Relaxed surfaces of HfTi3N4 (Cmmm)

Miller indices refer to the conventional cell with roughly a = 6.1 Å, b = 8.6 Å, c = 3.1 Å. A slab's termination, or an adsorbate's site, needn't be the most stable one. Unless it was free, the lattice is the bulk crystal's, which may come from another functional.

A (201) slab (4 Hf, 16 N and 12 Ti atoms), relaxed in r2SCAN:
32
Lattice="6.106 0 0 0.0065 6.106 0 0 0 21.5416" pbc="T T F"
N 3.082 3.079 7.479
N 6.091 3.078 7.525
N 3.085 6.088 7.525
N 6.099 6.093 7.477
Hf 1.538 1.537 7.555
Ti 4.563 1.564 7.695
Ti 1.569 4.561 7.695
Ti 4.569 4.564 7.673
N 1.552 1.551 9.64
N 4.562 4.558 9.641
Hf 0.001 0.001 9.719
N 4.557 1.554 9.676
Ti 3.061 3.058 9.698
N 1.559 4.555 9.676
Ti 3.056 0.002 9.755
Ti 0.005 3.056 9.755
Ti 1.517 1.516 11.844
Ti 4.573 1.518 11.787
Ti 1.523 4.572 11.787
Hf 4.578 4.573 11.823
N 0.016 0.016 11.9
N 3.02 0.019 11.865
N 0.022 3.02 11.865
N 3.027 3.023 11.902
Ti 3.01 0.013 13.847
Ti 0.016 3.01 13.847
Ti 0.01 0.01 13.868
N 4.594 1.496 14.016
Hf 3.04 3.037 13.987
N 1.5 4.592 14.016
N 1.497 1.495 14.062
N 4.592 4.587 14.064

A (201) slab with H added as an adsorbate (1 H, 4 Hf, 16 N and 12 Ti atoms), relaxed in r2SCAN with the first 16 atoms held:
33
Lattice="6.106 0 0 0.0065 6.106 0 0 0 21.5416" pbc="T T F"
N 3.082 3.079 6.229
N 6.099 6.093 6.227
Hf 1.538 1.537 6.305
N 6.091 3.078 6.275
N 3.085 6.088 6.275
Ti 4.563 1.564 6.445
Ti 1.569 4.561 6.445
Ti 4.569 4.564 6.423
N 1.552 1.551 8.39
N 4.557 1.554 8.426
Ti 3.061 3.058 8.448
N 1.559 4.555 8.426
N 4.562 4.558 8.391
Hf 0.001 0.001 8.469
Ti 3.056 0.002 8.505
Ti 0.005 3.056 8.505
N 3.021 0.02 10.62
Ti 1.558 1.556 10.591
Ti 4.523 1.561 10.555
N 0.023 3.02 10.62
N 3.028 3.025 10.635
Ti 1.566 4.522 10.555
Hf 4.555 4.55 10.589
N 0.019 0.019 10.668
Ti 0.01 0.01 12.606
Ti 3.013 0.03 12.603
Ti 0.033 3.013 12.603
N 4.599 1.508 12.724
N 1.513 4.597 12.724
N 1.507 1.505 12.763
N 4.607 4.602 12.793
Hf 3.065 3.062 13.051
H 3.026 3.023 14.922

A (201) slab with H added as an adsorbate (1 H, 4 Hf, 16 N and 12 Ti atoms), relaxed in r2SCAN with the first 16 atoms held:
33
Lattice="6.106 0 0 0.0065 6.106 0 0 0 21.5416" pbc="T T F"
N 3.082 3.079 6.229
N 6.099 6.093 6.227
Hf 1.538 1.537 6.305
N 6.091 3.078 6.275
N 3.085 6.088 6.275
Ti 4.563 1.564 6.445
Ti 1.569 4.561 6.445
Ti 4.569 4.564 6.423
N 1.552 1.551 8.39
N 4.557 1.554 8.426
Ti 3.061 3.058 8.448
N 1.559 4.555 8.426
N 4.562 4.558 8.391
Hf 0.001 0.001 8.469
Ti 3.056 0.002 8.505
Ti 0.005 3.056 8.505
N 3.021 0.02 10.621
Ti 1.501 1.537 10.6
Ti 4.603 1.547 10.555
N 0.021 3.023 10.616
Ti 1.501 4.539 10.553
Hf 4.59 4.558 10.59
N 0.018 0.017 10.664
N 3.027 3.024 10.675
Ti 0.007 0.011 12.637
Ti 3.016 0.015 12.586
N 4.581 1.49 12.733
N 1.512 4.61 12.727
N 1.507 1.488 12.782
Ti 0.011 3.014 12.814
Hf 3.038 3.044 12.777
N 4.57 4.613 12.796
H 0.024 3.037 14.572
